Relaxed crystal structures

GeSi2O2 (P42/mcm), relaxed in r2SCAN:
{"group": "P4_2/mcm", "cell": {"a": 5.612, "c": 11.239}, "sites": [["Ge", "4e", 0, 0.5, 0.25], ["Si", "8o", 0.2049, 0.2049, 0.135], ["O", "4g", 0, 0, 0.1192], ["O", "4i", 0.2852, 0.2852, 0]]}

GeSi2O2 (P2221), relaxed in r2SCAN:
{"group": "P222_1", "cell": {"a": 34.161, "b": 5.514, "c": 5.295}, "sites": [["Si", "2c", 0, 0.339, 0.25], ["O", "2b", 0.0097, 0.5, 0], ["O", "4e", 0.037, 0.1681, 0.3146], ["Si", "2a", 0.9371, 0, 0], ["O", "4e", 0.0886, 0.1733, 0.6819], ["Si", "4e", 0.1263, 0.3382, 0.7481], ["O", "2b", 0.1179, 0.5, 0], ["O", "2b", 0.8636, 0.5, 0], ["O", "4e", 0.1625, 0.1578, 0.8065], ["Si", "2a", 0.1885, 0, 0], ["O", "4e", 0.215, 0.1845, 0.1631], ["Si", "4e", 0.2541, 0.2977, 0.2933], ["O", "2b", 0.7609, 0.5, 0], ["Ge", "2b", 0.2945, 0.5, 0], ["Ge", "2a", 0.7075, 0, 0], ["Si", "4e", 0.3348, 0.2422, 0.7543], ["Ge", "2a", 0.3774, 0, 0], ["Ge", "2b", 0.6251, 0.5, 0], ["Si", "4e", 0.4174, 0.2538, 0.2517], ["Ge", "2b", 0.459, 0.5, 0], ["Ge", "2a", 0.5417, 0, 0], ["Si", "2d", 0.5, 0.7524, 0.25]]}

GeSi2O2 (P1), relaxed in r2SCAN:
{"group": "P1", "cell": {"a": 5.242, "b": 5.543, "c": 40.375, "alpha": 87.95, "beta": 88.06, "gamma": 89.5}, "sites": [["Si", "1a", 0.75, 0.338, 0], ["Si", "1a", 0.2386, 0.668, 0.0001], ["O", "1a", 0.4947, 0.5032, 0.9967], ["O", "1a", 0.9911, 0.5009, 0.0103], ["O", "1a", 0.6928, 0.1364, 0.0293], ["O", "1a", 0.2815, 0.8534, 0.0295], ["Si", "1a", 0.4808, 0.9905, 0.0518], ["O", "1a", 0.3095, 0.1738, 0.0736], ["O", "1a", 0.6398, 0.7989, 0.0741], ["Si", "1a", 0.2204, 0.3165, 0.1061], ["Si", "1a", 0.7108, 0.6357, 0.1064], ["O", "1a", 0.9672, 0.4779, 0.0984], ["O", "1a", 0.4624, 0.4736, 0.1168], ["O", "1a", 0.1487, 0.1255, 0.1359], ["O", "1a", 0.7683, 0.8075, 0.1366], ["Si", "1a", 0.9532, 0.9628, 0.1586], ["O", "1a", 0.7703, 0.1349, 0.1805], ["O", "1a", 0.1257, 0.7835, 0.181], ["Si", "1a", 0.6916, 0.2886, 0.2125], ["Si", "1a", 0.1872, 0.6106, 0.2127], ["O", "1a", 0.4412, 0.4515, 0.2043], ["O", "1a", 0.9367, 0.4473, 0.2217], ["O", "1a", 0.618, 0.1056, 0.2432], ["O", "1a", 0.2458, 0.7752, 0.2436], ["Si", "1a", 0.4276, 0.9349, 0.2655], ["O", "1a", 0.2411, 0.0978, 0.2882], ["O", "1a", 0.6054, 0.7604, 0.2878], ["Si", "1a", 0.1639, 0.2627, 0.319], ["Si", "1a", 0.6658, 0.5811, 0.3188], ["O", "1a", 0.9168, 0.4233, 0.3089], ["O", "1a", 0.412, 0.4207, 0.3277], ["O", "1a", 0.0784, 0.0948, 0.3508], ["O", "1a", 0.7365, 0.7345, 0.3504], ["Si", "1a", 0.9016, 0.9075, 0.3726], ["O", "1a", 0.6915, 0.0489, 0.395], ["O", "1a", 0.0991, 0.7519, 0.3947], ["Si", "1a", 0.6587, 0.2376, 0.4244], ["Si", "1a", 0.159, 0.5591, 0.4242], ["O", "1a", 0.4293, 0.4259, 0.4165], ["O", "1a", 0.9297, 0.368, 0.4273], ["O", "1a", 0.5972, 0.0965, 0.4594], ["O", "1a", 0.1687, 0.6933, 0.4589], ["Si", "1a", 0.7059, 0.0371, 0.4967], ["Si", "1a", 0.0441, 0.73, 0.4964], ["Ge", "1a", 0.8684, 0.3758, 0.5256], ["Ge", "1a", 0.3661, 0.8742, 0.5306], ["Si", "1a", 0.1139, 0.1326, 0.5638], ["Si", "1a", 0.6025, 0.5993, 0.5637], ["Ge", "1a", 0.8491, 0.8572, 0.5968], ["Ge", "1a", 0.3491, 0.3566, 0.6006], ["Si", "1a", 0.593, 0.0907, 0.6339], ["Si", "1a", 0.0869, 0.6047, 0.6338], ["Ge", "1a", 0.832, 0.338, 0.6684], ["Ge", "1a", 0.3297, 0.8394, 0.6692], ["Si", "1a", 0.0724, 0.082, 0.7044], ["Si", "1a", 0.571, 0.5771, 0.7037], ["Ge", "1a", 0.8105, 0.8187, 0.7387], ["Ge", "1a", 0.3149, 0.3224, 0.7393], ["Si", "1a", 0.5539, 0.0604, 0.7742], ["Si", "1a", 0.0531, 0.5625, 0.7742], ["Ge", "1a", 0.8008, 0.2968, 0.8091], ["Ge", "1a", 0.2881, 0.808, 0.8092], ["Si", "1a", 0.0349, 0.0432, 0.8465], ["Si", "1a", 0.5357, 0.5434, 0.8422], ["Ge", "1a", 0.7624, 0.7719, 0.8792], ["Ge", "1a", 0.2902, 0.2967, 0.8793], ["Si", "1a", 0.517, 0.0249, 0.9149], ["Si", "1a", 0.017, 0.5253, 0.9148], ["Ge", "1a", 0.8451, 0.1838, 0.9471], ["Ge", "1a", 0.172, 0.85, 0.9471]]}

GeSi2O2 (C2), relaxed in r2SCAN:
{"group": "C2", "cell": {"a": 5.182, "b": 84.373, "c": 5.455, "beta": 90.35}, "sites": [["Si", "4c", 0.7524, 0, 0.3312], ["O", "2b", 0, 0.4978, 0.5], ["O", "2b", 0, 0.0047, 0.5], ["O", "4c", 0.7021, 0.0148, 0.1489], ["Si", "2a", 0, 0.5257, 0], ["O", "4c", 0.3264, 0.0365, 0.1785], ["Si", "4c", 0.2511, 0.0518, 0.3383], ["O", "2b", 0, 0.0474, 0.5], ["O", "2b", 0, 0.5567, 0.5], ["O", "4c", 0.184, 0.0667, 0.1676], ["Si", "2a", 0, 0.0776, 0], ["O", "4c", 0.8125, 0.0885, 0.164], ["Si", "4c", 0.7478, 0.1034, 0.3369], ["O", "2b", 0, 0.5988, 0.5], ["O", "2b", 0, 0.1075, 0.5], ["O", "4c", 0.678, 0.1188, 0.1758], ["Si", "2a", 0, 0.6295, 0], ["O", "4c", 0.3073, 0.1405, 0.1559], ["Si", "4c", 0.2445, 0.1549, 0.3386], ["O", "2b", 0, 0.1495, 0.5], ["O", "2b", 0, 0.6588, 0.5], ["O", "4c", 0.1625, 0.1706, 0.1906], ["Si", "2a", 0, 0.1813, 0], ["O", "4c", 0.7884, 0.1921, 0.1365], ["Si", "4c", 0.7456, 0.206, 0.3341], ["O", "2b", 0, 0.7017, 0.5], ["O", "2b", 0, 0.2075, 0.5], ["O", "4c", 0.7043, 0.2229, 0.2015], ["Si", "4c", 0.8323, 0.2405, 0.1504], ["Si", "2b", 0, 0.2543, 0.5], ["Si", "2a", 0, 0.7569, 0], ["Ge", "4c", 0.3294, 0.2715, 0.3354], ["Ge", "4c", 0.1633, 0.2966, 0.1697], ["Si", "2b", 0, 0.3123, 0.5], ["Si", "2a", 0, 0.8125, 0], ["Ge", "4c", 0.6636, 0.3283, 0.332], ["Ge", "4c", 0.8365, 0.3532, 0.168], ["Si", "2b", 0, 0.369, 0.5], ["Si", "2a", 0, 0.8693, 0], ["Ge", "4c", 0.3371, 0.385, 0.3306], ["Ge", "4c", 0.1747, 0.4103, 0.1684], ["Si", "2b", 0, 0.425, 0.5], ["Si", "2a", 0, 0.9273, 0], ["Si", "4c", 0.751, 0.4427, 0.2757], ["Si", "2a", 0, 0.458, 0], ["Si", "2b", 0, 0.9601, 0.5], ["Ge", "4c", 0.3313, 0.4748, 0.1598]]}

GeSi2O2 (P2), relaxed in r2SCAN:
{"group": "P2", "cell": {"a": 5.235, "b": 43.482, "c": 5.54, "beta": 89.84}, "sites": [["Si", "2e", 0.7545, 0, 0.335], ["O", "1d", 0.5, 0.9965, 0.5], ["O", "1b", 0, 0.0095, 0.5], ["O", "2e", 0.7038, 0.0275, 0.1443], ["Si", "1c", 0.5, 0.0485, 0], ["O", "2e", 0.3321, 0.0689, 0.1844], ["Si", "2e", 0.2535, 0.0987, 0.3401], ["O", "1b", 0, 0.0912, 0.5], ["O", "1d", 0.5, 0.1083, 0.5], ["O", "2e", 0.1883, 0.1269, 0.1616], ["Si", "1a", 0, 0.1476, 0], ["O", "2e", 0.8198, 0.1682, 0.1732], ["Si", "2e", 0.7512, 0.1975, 0.3384], ["O", "1d", 0.5, 0.1899, 0.5], ["O", "1b", 0, 0.2058, 0.5], ["O", "2e", 0.6863, 0.2263, 0.1658], ["Si", "1c", 0.5, 0.2469, 0], ["O", "2e", 0.3175, 0.2674, 0.1709], ["Si", "2e", 0.2507, 0.2967, 0.3382], ["O", "1b", 0, 0.2889, 0.5], ["O", "1d", 0.5, 0.3047, 0.5], ["O", "2e", 0.1852, 0.3256, 0.1673], ["Si", "1a", 0, 0.3461, 0], ["O", "2e", 0.8165, 0.3667, 0.1691], ["Si", "2e", 0.7498, 0.3957, 0.3392], ["O", "1d", 0.5, 0.3874, 0.5], ["O", "1b", 0, 0.4037, 0.5], ["O", "2e", 0.6813, 0.4249, 0.1716], ["Si", "1c", 0.5, 0.4453, 0], ["O", "2e", 0.3138, 0.4661, 0.17], ["Si", "2e", 0.1747, 0.5003, 0.1455], ["Ge", "1b", 0, 0.5256, 0.5], ["Ge", "1c", 0.5, 0.5338, 0], ["Si", "2e", 0.746, 0.5625, 0.2734], ["Ge", "1a", 0, 0.5928, 0], ["Si", "1d", 0.5, 0.5964, 0.5], ["Si", "2e", 0.2518, 0.6266, 0.2441], ["Ge", "1b", 0, 0.6584, 0.5], ["Ge", "1c", 0.5, 0.6597, 0], ["Ge", "2e", 0.7481, 0.693, 0.2553], ["Ge", "1a", 0, 0.7263, 0], ["Si", "1d", 0.5, 0.7262, 0.5], ["Si", "2e", 0.2547, 0.7581, 0.2531], ["Ge", "1b", 0, 0.7907, 0.5], ["Ge", "1c", 0.5, 0.7908, 0], ["Si", "2e", 0.7535, 0.8233, 0.2471], ["Ge", "1a", 0, 0.8574, 0], ["Si", "1d", 0.5, 0.8533, 0.5], ["Si", "2e", 0.2659, 0.8873, 0.2657], ["Ge", "1b", 0, 0.9202, 0.5], ["Ge", "1c", 0.5, 0.9198, 0], ["Ge", "2e", 0.8386, 0.9513, 0.1635]]}

GeSi2O2 (C2), relaxed in r2SCAN:
{"group": "I2", "cell": {"a": 5.12, "b": 91.976, "c": 5.548, "beta": 89.7}, "sites": [["Si", "4c", 0.7553, 0, 0.3309], ["O", "2a", 0, 0.4982, 0], ["O", "2b", 0, 0.0046, 0.5], ["O", "4c", 0.7077, 0.0131, 0.1416], ["Si", "2b", 0, 0.5231, 0.5], ["O", "4c", 0.3326, 0.0329, 0.1855], ["Si", "4c", 0.2546, 0.0471, 0.3371], ["O", "2b", 0, 0.0435, 0.5], ["O", "2a", 0, 0.5519, 0], ["O", "4c", 0.1925, 0.0604, 0.1576], ["Si", "2a", 0, 0.0704, 0], ["O", "4c", 0.8203, 0.0802, 0.1746], ["Si", "4c", 0.7522, 0.0943, 0.3354], ["O", "2a", 0, 0.5906, 0], ["O", "2b", 0, 0.0985, 0.5], ["O", "4c", 0.6904, 0.1079, 0.1619], ["Si", "2b", 0, 0.6177, 0.5], ["O", "4c", 0.3176, 0.1276, 0.1721], ["Si", "4c", 0.2516, 0.1416, 0.3352], ["O", "2b", 0, 0.1378, 0.5], ["O", "2a", 0, 0.6456, 0], ["O", "4c", 0.1892, 0.1552, 0.1636], ["Si", "2a", 0, 0.1651, 0], ["O", "4c", 0.8164, 0.175, 0.1702], ["Si", "4c", 0.7507, 0.1888, 0.336], ["O", "2a", 0, 0.6849, 0], ["O", "2b", 0, 0.1929, 0.5], ["O", "4c", 0.6855, 0.2026, 0.1676], ["Si", "2b", 0, 0.7124, 0.5], ["O", "4c", 0.3154, 0.2225, 0.1713], ["Si", "4c", 0.1752, 0.2386, 0.1408], ["Ge", "2b", 0, 0.2495, 0.5], ["Si", "2b", 0, 0.7549, 0.5], ["Ge", "4c", 0.6728, 0.2666, 0.3455], ["Si", "4c", 0.8339, 0.291, 0.3529], ["Ge", "2a", 0, 0.3027, 0], ["Si", "2a", 0, 0.8065, 0], ["Ge", "4c", 0.3327, 0.3191, 0.1575], ["Si", "4c", 0.1665, 0.3434, 0.148], ["Ge", "2b", 0, 0.3552, 0.5], ["Si", "2b", 0, 0.859, 0.5], ["Ge", "4c", 0.6672, 0.3716, 0.3423], ["Si", "4c", 0.8336, 0.3959, 0.3519], ["Ge", "2a", 0, 0.4077, 0], ["Si", "2a", 0, 0.9115, 0], ["Ge", "4c", 0.3324, 0.4242, 0.1586], ["Si", "4c", 0.1636, 0.4485, 0.1505], ["Ge", "2b", 0, 0.4612, 0.5], ["Si", "2b", 0, 0.9633, 0.5], ["Ge", "4c", 0.6586, 0.4769, 0.3374]]}

GeSi2O2 (C2), relaxed in r2SCAN:
{"group": "C2", "cell": {"a": 5.204, "b": 89.921, "c": 5.505, "beta": 89.98}, "sites": [["Si", "2a", 0, 0, 0], ["O", "4c", 0.8148, 0.01, 0.1686], ["Si", "4c", 0.7503, 0.0242, 0.3367], ["O", "2b", 0, 0.5204, 0.5], ["O", "2b", 0, 0.0281, 0.5], ["O", "4c", 0.6866, 0.0383, 0.1669], ["Si", "2a", 0, 0.5483, 0], ["O", "4c", 0.3161, 0.0582, 0.1707], ["Si", "4c", 0.2511, 0.0725, 0.3363], ["O", "2b", 0, 0.0689, 0.5], ["O", "2b", 0, 0.5765, 0.5], ["O", "4c", 0.1906, 0.0865, 0.1619], ["Si", "2a", 0, 0.0965, 0], ["O", "4c", 0.826, 0.1067, 0.1759], ["Si", "4c", 0.7051, 0.1218, 0.2914], ["O", "2b", 0, 0.6162, 0.5], ["Si", "2b", 0, 0.1361, 0.5], ["Si", "2a", 0, 0.637, 0], ["Si", "4c", 0.2386, 0.1519, 0.2571], ["Si", "2a", 0, 0.1669, 0], ["Si", "2b", 0, 0.6678, 0.5], ["Ge", "4c", 0.6682, 0.182, 0.165], ["Ge", "4c", 0.8278, 0.2075, 0.1535], ["Ge", "2b", 0, 0.2207, 0.5], ["Si", "2a", 0, 0.7238, 0], ["Ge", "4c", 0.3352, 0.237, 0.3405], ["O", "4c", 0.1853, 0.99, 0.1684], ["Si", "4c", 0.2499, 0.9758, 0.3367], ["O", "2b", 0, 0.4797, 0.5], ["O", "2b", 0, 0.972, 0.5], ["O", "4c", 0.3136, 0.9617, 0.1671], ["Si", "2a", 0, 0.4517, 0], ["O", "4c", 0.684, 0.9418, 0.1706], ["Si", "4c", 0.749, 0.9275, 0.3363], ["O", "2b", 0, 0.9311, 0.5], ["O", "2b", 0, 0.4236, 0.5], ["O", "4c", 0.8095, 0.9135, 0.1621], ["Si", "2a", 0, 0.9035, 0], ["O", "4c", 0.174, 0.8933, 0.1758], ["Si", "4c", 0.295, 0.8783, 0.2915], ["O", "2b", 0, 0.3838, 0.5], ["Si", "2b", 0, 0.8639, 0.5], ["Si", "2a", 0, 0.363, 0], ["Si", "4c", 0.7616, 0.8481, 0.257], ["Si", "2a", 0, 0.833, 0], ["Si", "2b", 0, 0.3323, 0.5], ["Ge", "4c", 0.3317, 0.818, 0.1657], ["Ge", "4c", 0.1684, 0.7926, 0.156], ["Ge", "2b", 0, 0.779, 0.5], ["Ge", "2a", 0, 0.2759, 0], ["Ge", "4c", 0.668, 0.7624, 0.3444]]}

GeSi2O2 (P2221), no spin, relaxed in r2SCAN:
{"group": "P222_1", "cell": {"a": 34.207, "b": 5.519, "c": 5.296}, "sites": [["Si", "2c", 0, 0.339, 0.25], ["O", "2b", 0.0096, 0.5, 0], ["O", "4e", 0.0369, 0.1681, 0.3147], ["Si", "2a", 0.9372, 0, 0], ["O", "4e", 0.0885, 0.1732, 0.6818], ["Si", "4e", 0.1261, 0.3383, 0.7482], ["O", "2b", 0.1176, 0.5, 0], ["O", "2b", 0.8639, 0.5, 0], ["O", "4e", 0.1622, 0.1582, 0.807], ["Si", "2a", 0.1882, 0, 0], ["O", "4e", 0.2147, 0.1838, 0.1634], ["Si", "4e", 0.2538, 0.297, 0.293], ["O", "2b", 0.7609, 0.5, 0], ["Si", "2b", 0.2931, 0.5, 0], ["Si", "2a", 0.7088, 0, 0], ["Ge", "4e", 0.3334, 0.2415, 0.7549], ["Ge", "2a", 0.3778, 0, 0], ["Ge", "2b", 0.6249, 0.5, 0], ["Si", "4e", 0.4174, 0.254, 0.2519], ["Ge", "2b", 0.4591, 0.5, 0], ["Ge", "2a", 0.5416, 0, 0], ["Si", "2d", 0.5, 0.7524, 0.25]]}

GeSi2O2 (P1), relaxed in r2SCAN:
{"group": "P1", "cell": {"a": 5.085, "b": 5.521, "c": 45.818, "alpha": 86.71, "beta": 87.01, "gamma": 89.83}, "sites": [["Si", "1a", 0.766, 0.331, 0.001], ["Si", "1a", 0.2599, 0.6639, 0.9995], ["O", "1a", 0.5537, 0.5487, 0.9969], ["O", "1a", 0.0456, 0.4499, 0.0088], ["O", "1a", 0.6687, 0.1509, 0.0284], ["O", "1a", 0.26, 0.855, 0.0252], ["Si", "1a", 0.4647, 0.9681, 0.0466], ["O", "1a", 0.2911, 0.1088, 0.0706], ["O", "1a", 0.6371, 0.7528, 0.0615], ["Si", "1a", 0.2279, 0.2905, 0.0964], ["Si", "1a", 0.7237, 0.6186, 0.0917], ["O", "1a", 0.0013, 0.48, 0.0863], ["O", "1a", 0.4947, 0.4291, 0.1034], ["O", "1a", 0.1254, 0.1366, 0.1258], ["O", "1a", 0.7535, 0.8211, 0.1154], ["Si", "1a", 0.9295, 0.9272, 0.14], ["O", "1a", 0.7336, 0.0423, 0.1643], ["O", "1a", 0.102, 0.7079, 0.154], ["Si", "1a", 0.6795, 0.2348, 0.1891], ["Si", "1a", 0.1798, 0.5658, 0.1842], ["O", "1a", 0.4564, 0.4263, 0.1788], ["O", "1a", 0.9491, 0.3746, 0.1949], ["O", "1a", 0.5762, 0.0869, 0.2189], ["O", "1a", 0.208, 0.764, 0.2084], ["Si", "1a", 0.3835, 0.8733, 0.2329], ["O", "1a", 0.1864, -0.0141, 0.2573], ["O", "1a", 0.5591, 0.656, 0.2469], ["Si", "1a", 0.1338, 0.1806, 0.2819], ["Si", "1a", 0.6352, 0.5117, 0.2769], ["O", "1a", 0.9114, 0.372, 0.2715], ["O", "1a", 0.4038, 0.3206, 0.2875], ["O", "1a", 0.0293, 0.0346, 0.3118], ["O", "1a", 0.6641, 0.7079, 0.3014], ["Si", "1a", 0.8373, 0.8206, 0.3258], ["O", "1a", 0.6379, 0.9333, 0.35], ["O", "1a", 1.0139, 0.6068, 0.3404], ["Si", "1a", 0.5843, 0.1272, 0.3747], ["Si", "1a", 0.0875, 0.4574, 0.3701], ["O", "1a", 0.3622, 0.3178, 0.364], ["O", "1a", 0.8537, 0.2677, 0.3803], ["O", "1a", 0.4787, 0.9813, 0.4044], ["O", "1a", 0.1189, 0.6458, 0.3954], ["Si", "1a", 0.2731, 0.7833, 0.4194], ["O", "1a", 0.0599, 0.9253, 0.4397], ["O", "1a", 0.4337, 0.5846, 0.4392], ["Si", "1a", 0.9061, 0.8771, 0.4722], ["Si", "1a", 0.5554, 0.5947, 0.4721], ["Ge", "1a", 0.7189, 0.2251, 0.4942], ["Si", "1a", 0.2152, 0.7197, 0.5051], ["Ge", "1a", 0.3758, 0.0538, 0.5289], ["Ge", "1a", 0.0297, 0.3641, 0.5289], ["Si", "1a", 0.5135, 0.0378, 0.5779], ["Si", "1a", 0.8467, 0.334, 0.5779], ["Ge", "1a", 0.669, 0.6746, 0.6017], ["Si", "1a", 0.1654, 0.171, 0.6093], ["Ge", "1a", -0.0141, 0.8172, 0.635], ["Ge", "1a", 0.3209, 0.5004, 0.635], ["Si", "1a", 0.7974, 0.7846, 0.684], ["Si", "1a", 0.4635, 0.4866, 0.684], ["Ge", "1a", 0.6192, 0.1242, 0.7079], ["Si", "1a", 0.1158, 0.6207, 0.7154], ["Ge", "1a", 0.271, 0.9498, 0.7412], ["Ge", "1a", 0.9363, 0.2671, 0.7412], ["Si", "1a", 0.4138, 0.9361, 0.7901], ["Si", "1a", 0.7475, 0.2344, 0.7901], ["Ge", "1a", 0.5694, 0.5739, 0.8141], ["Si", "1a", 0.0658, 0.0702, 0.8215], ["Ge", "1a", 0.886, 0.7174, 0.8474], ["Ge", "1a", 0.2214, 0.3986, 0.8474], ["Si", "1a", 0.6947, 0.6863, 0.8964], ["Si", "1a", 0.3662, 0.3837, 0.8963], ["Ge", "1a", 0.5176, 0.0231, 0.922], ["Si", "1a", 0.0149, 0.5175, 0.9264], ["Ge", "1a", 0.1618, 0.8429, 0.9534], ["Ge", "1a", 0.842, 0.1685, 0.9545]]}

GeSi2O2 (P2221), relaxed in r2SCAN:
{"group": "P222_1", "cell": {"a": 44.734, "b": 5.611, "c": 5.277}, "sites": [["Si", "2c", 0, 0.3407, 0.25], ["O", "2b", 0.0077, 0.5, 0], ["O", "4e", 0.028, 0.1719, 0.3204], ["Si", "2a", 0.9523, 0, 0], ["O", "4e", 0.0678, 0.1613, 0.6868], ["Si", "4e", 0.0946, 0.3429, 0.7545], ["O", "2b", 0.0848, 0.5, 0], ["O", "2b", 0.8985, 0.5, 0], ["O", "4e", 0.1235, 0.1913, 0.8426], ["Si", "2a", 0.1431, 0, 0], ["O", "4e", 0.1637, 0.1288, 0.2103], ["Si", "4e", 0.1854, 0.3523, 0.262], ["O", "2b", 0.1874, 0.5, 0], ["O", "2b", 0.8278, 0.5, 0], ["O", "4e", 0.2189, 0.2745, 0.3447], ["Si", "4e", 0.2504, 0.1962, 0.2132], ["O", "2a", 0.2406, 0, 0], ["Ge", "2b", 0.278, 0.5, 0], ["Ge", "2a", 0.718, 0, 0], ["Si", "4e", 0.3115, 0.2594, 0.7507], ["Ge", "2a", 0.3422, 0, 0], ["Ge", "2b", 0.6564, 0.5, 0], ["Si", "4e", 0.3742, 0.2463, 0.2499], ["Ge", "2b", 0.4054, 0.5, 0], ["Ge", "2a", 0.594, 0, 0], ["Si", "4e", 0.4371, 0.2515, 0.7501], ["Ge", "2a", 0.4684, 0, 0], ["Ge", "2b", 0.5313, 0.5, 0], ["Si", "2d", 0.5, 0.249, 0.25]]}

GeSi2O2 (P42/mnm), relaxed in r2SCAN:
{"group": "P4_2/mnm", "cell": {"a": 5.694, "c": 11.084}, "sites": [["Ge", "4d", 0, 0.5, 0.25], ["Si", "8j", 0.2007, 0.2007, 0.1369], ["O", "4e", 0, 0, 0.1225], ["O", "4f", 0.28, 0.28, 0]]}

GeSi (P3112), no spin, relaxed in r2SCAN:
{"group": "P3_112", "cell": {"a": 5.551, "c": 5.196}, "sites": [["Si", "3a", 0.2354, 0.7646, "1/3"], ["Ge", "3b", 0.7707, 0.2293, "5/6"]]}

GeSi2O2 (P1), relaxed in r2SCAN:
{"group": "P1", "cell": {"a": 5.274, "b": 5.519, "c": 42.713, "alpha": 91.99, "beta": 88.1, "gamma": 89.73}, "sites": [["Si", "1a", 0, 0, 0], ["O", "1a", 0.1631, 0.1829, 0.9788], ["O", "1a", 0.8426, 0.8103, 0.9788], ["Si", "1a", 0.3047, 0.2861, 0.9476], ["Si", "1a", 0.7186, 0.6894, 0.9476], ["O", "1a", 0.5086, 0.4907, 0.9596], ["O", "1a", 0.8015, 0.1567, 0.0219], ["O", "1a", 0.1926, 0.8498, 0.0205], ["Si", "1a", 0.7365, 0.3547, 0.0497], ["Si", "1a", 0.2448, 0.6745, 0.0491], ["O", "1a", 0.4943, 0.5123, 0.0396], ["O", "1a", 0.9898, 0.5157, 0.0561], ["O", "1a", 0.6486, 0.2143, 0.0807], ["O", "1a", 0.3133, 0.8396, 0.0796], ["Si", "1a", 0.4769, 0.0273, 0.1005], ["O", "1a", 0.2601, 0.1787, 0.1212], ["O", "1a", 0.6849, 0.8762, 0.1196], ["Si", "1a", 0.2222, 0.3691, 0.151], ["Si", "1a", 0.7088, 0.7108, 0.1502], ["O", "1a", 0.9669, 0.5419, 0.1506], ["O", "1a", 0.4677, 0.537, 0.1503], ["O", "1a", 0.2444, 0.2062, 0.1818], ["O", "1a", 0.6651, 0.899, 0.18], ["Si", "1a", 0.4433, 0.0434, 0.2008], ["O", "1a", 0.6004, 0.2164, 0.2243], ["O", "1a", 0.2641, 0.849, 0.2182], ["Si", "1a", 0.6653, 0.4021, 0.2528], ["Si", "1a", 0.1705, 0.7186, 0.2498], ["O", "1a", 0.9163, 0.5596, 0.2434], ["O", "1a", 0.4111, 0.5622, 0.261], ["O", "1a", 0.7295, 0.2527, 0.2834], ["O", "1a", 0.1012, 0.9231, 0.2766], ["Si", "1a", 0.9158, 0.0732, 0.301], ["O", "1a", 0.0982, 0.2324, 0.3232], ["O", "1a", 0.7368, 0.8858, 0.3197], ["Si", "1a", 0.154, 0.4167, 0.3523], ["Si", "1a", 0.6571, 0.7404, 0.3507], ["O", "1a", 0.4045, 0.579, 0.3447], ["O", "1a", 0.9005, 0.5791, 0.3597], ["O", "1a", 0.2084, 0.2557, 0.3823], ["O", "1a", 0.5948, 0.9378, 0.3787], ["Si", "1a", 0.4025, 0.0954, 0.4014], ["O", "1a", 0.5679, 0.2779, 0.4227], ["O", "1a", 0.2399, 0.911, 0.4225], ["O", "1a", 0.897, 0.602, 0.4418], ["Si", "1a", 0.6886, 0.4022, 0.4538], ["Si", "1a", 0.1008, 0.8067, 0.4538], ["Ge", "1a", 0.887, 0.1132, 0.4848], ["Ge", "1a", 0.3858, 0.6133, 0.4862], ["Si", "1a", 0.1324, 0.364, 0.5186], ["Si", "1a", 0.6227, 0.8802, 0.5185], ["Ge", "1a", 0.8687, 0.6307, 0.5506], ["Ge", "1a", 0.3685, 0.1313, 0.5528], ["Si", "1a", 0.6126, 0.3941, 0.5847], ["Si", "1a", 0.1068, 0.8858, 0.5847], ["Ge", "1a", 0.8509, 0.1487, 0.6178], ["Ge", "1a", 0.3505, 0.6491, 0.618], ["Si", "1a", 0.0956, 0.4036, 0.651], ["Si", "1a", 0.588, 0.912, 0.651], ["Ge", "1a", 0.8327, 0.6659, 0.6833], ["Si", "1a", 0.3333, 0.1671, 0.6836], ["Ge", "1a", 0.5705, 0.4228, 0.7175], ["Ge", "1a", 0.0771, 0.9285, 0.7172], ["Si", "1a", 0.8155, 0.1833, 0.7505], ["Si", "1a", 0.3143, 0.6859, 0.7505], ["Ge", "1a", 0.0552, 0.4442, 0.7834], ["Ge", "1a", 0.5567, 0.9428, 0.7837], ["Si", "1a", 0.795, 0.699, 0.8169], ["Si", "1a", 0.299, 0.206, 0.8166], ["Ge", "1a", 0.5375, 0.4613, 0.8507], ["Ge", "1a", 0.0387, 0.9615, 0.8487], ["Si", "1a", 0.7833, 0.2122, 0.8829], ["Si", "1a", 0.275, 0.7284, 0.8829], ["Ge", "1a", 0.0204, 0.4792, 0.915], ["Ge", "1a", 0.52, 0.9793, 0.9168]]}

GeSi2O2 (P21), relaxed in r2SCAN:
{"group": "P2_1", "cell": {"a": 5.325, "b": 5.59, "c": 22.298, "beta": 90.19}, "sites": [["Ge", "2a", 0.0005, 0, 0.3142], ["Ge", "2a", 0.2472, 0.2331, 0.6246], ["Ge", "2a", 0.4919, 0.4917, 0.308], ["Ge", "2a", 0.4953, 0.9997, 0.4369], ["Si", "2a", 0.0026, 0.995, 0.8474], ["Si", "2a", 0.003, 0.4922, 0.4396], ["Si", "2a", 0.2431, 0.2575, 0.3753], ["Si", "2a", 0.2458, 0.7458, 0.4999], ["Si", "2a", 0.2586, 0.1483, 0.0671], ["Si", "2a", 0.2565, 0.344, 0.9346], ["Si", "2a", 0.2871, 0.7979, 0.2514], ["Si", "2a", 0.2942, 0.6925, 0.7487], ["O", "2a", -0.0007, 0.4967, 0.9357], ["O", "2a", 0.135, 0.6967, 0.193], ["O", "2a", 0.1492, 0.7996, 0.8072], ["O", "2a", 0.2101, 0.1198, 0.8902], ["O", "2a", 0.2141, 0.3641, 0.1141], ["O", "2a", 0.319, 0.2524, 0.0014], ["O", "2a", 0.4993, 0.4906, 0.7716], ["O", "2a", 0.5012, 0.994, 0.0878]]}
